Relaxed structures from a DFT study of the gas-phase silylation Al(N(CH3)2)3 + SiH4 → Al(N(CH3)2)2(SiH3) + HN(CH3)2

They can include metastable forms and fragments. Learned potentials proposed many of the starting structures.

A free molecule (1 Al, 4 C, 15 H, 2 N and 1 Si atoms, singlet), relaxed in ωB97X-D3(BJ):
23
pbc="F F F"
Al 0.019 0.467 -0.119
C 2.833 0.326 0.134
H 3.532 0.073 -0.687
H 3.345 0.086 1.087
H 2.672 1.416 0.11
N 1.575 -0.386 0.003
C 1.761 -1.823 -0.02
H 0.812 -2.341 -0.225
H 2.158 -2.21 0.94
H 2.476 -2.12 -0.812
C -2.785 0.237 -0.236
H -3.321 -0.415 -0.953
H -3.467 0.418 0.618
H -2.616 1.205 -0.736
N -1.53 -0.35 0.195
C -1.723 -1.603 0.897
H -2.419 -1.48 1.75
H -2.146 -2.39 0.241
H -0.772 -1.978 1.303
Si -0.071 2.812 -0.756
H -0.676 2.975 -2.111
H -0.92 3.609 0.179
H 1.265 3.472 -0.802

The products' complex (1 Al, 6 C, 22 H, 3 N and 1 Si atoms, singlet), relaxed in ωB97X-D3(BJ):
33
pbc="F F F"
Al -0.012 0.329 -0.471
C 1.668 -1.547 -1.851
H 2.135 -1.225 -2.805
H 0.672 -1.95 -2.093
H 2.282 -2.386 -1.462
N 1.561 -0.464 -0.898
C 2.841 0.144 -0.623
H 2.737 1.016 0.047
H 3.549 -0.56 -0.135
H 3.345 0.515 -1.539
C 0.727 -0.431 2.26
H -0.091 -1.162 2.201
H 1.616 -0.868 1.789
H 0.928 -0.2 3.319
N 0.326 0.776 1.513
C -0.877 1.406 2.09
H -1.723 0.718 1.96
H -0.741 1.627 3.161
H -1.1 2.336 1.55
C -2.793 -0.353 -0.754
H -2.824 0.72 -1.001
H -3.488 -0.518 0.098
H -3.216 -0.905 -1.619
N -1.443 -0.771 -0.448
C -1.366 -2.181 -0.138
H -1.975 -2.451 0.751
H -1.731 -2.815 -0.973
H -0.326 -2.48 0.067
Si -0.397 2.621 -1.266
H -1.738 3.211 -0.944
H -0.206 2.837 -2.732
H 1.088 1.449 1.546
H 0.573 3.561 -0.603
